Relaxed surfaces of BaZnSb2 (Pnma)

Miller indices refer to the conventional cell with roughly a = 24.2 Å, b = 4.5 Å, c = 4.5 Å. A slab's termination, or an adsorbate's site, needn't be the most stable one. Unless it was free, the lattice is the bulk crystal's, which may come from another functional.

A (301) slab (12 Ba, 24 Sb and 12 Zn atoms), relaxed in r2SCAN with the first 18 atoms held:
48
Lattice="4.4746 0 0 0 27.693 0 0 0 29.0189" pbc="T T F"
Zn 3.356 2.023 12.401
Zn 1.119 16.004 12.652
Ba 1.119 19.908 13.049
Sb 1.119 0.64 13.188
Sb 3.356 4.528 13.602
Sb 3.356 9.708 13.667
Sb 1.119 23.484 13.706
Ba 3.356 13.226 14.223
Zn 1.119 3.144 14.387
Zn 3.356 17.137 14.631
Ba 1.119 7.054 14.796
Sb 3.356 24.49 15.312
Sb 1.119 10.573 15.352
Sb 1.119 15.753 15.417
Sb 3.356 19.641 15.831
Ba 3.356 0.373 15.97
Zn 3.356 4.276 16.367
Zn 1.119 18.258 16.617
Sb 3.356 15.136 7.924
Zn 1.119 14.24 8.948
Ba 1.119 17.674 9.22
Sb 3.356 2.167 9.621
Sb 3.356 7.561 9.575
Sb 1.119 21.206 9.695
Ba 3.356 10.932 10.296
Zn 1.119 1.309 10.601
Ba 1.119 4.854 10.725
Zn 3.356 14.884 10.668
Sb 3.356 22.217 11.204
Sb 1.119 8.31 11.33
Sb 1.119 13.423 11.504
Sb 3.356 17.38 11.886
Ba 3.356 25.785 12.023
Ba 1.119 22.188 16.996
Sb 1.119 2.901 17.133
Sb 3.356 6.858 17.515
Sb 3.356 11.97 17.688
Sb 1.119 25.757 17.815
Ba 3.356 15.426 18.293
Zn 1.119 5.396 18.351
Zn 3.356 18.972 18.418
Ba 1.119 9.349 18.723
Sb 3.356 26.767 19.324
Sb 1.119 12.72 19.444
Sb 1.119 18.114 19.398
Ba 3.356 2.607 19.799
Zn 3.356 6.04 20.071
Sb 1.119 5.144 21.095
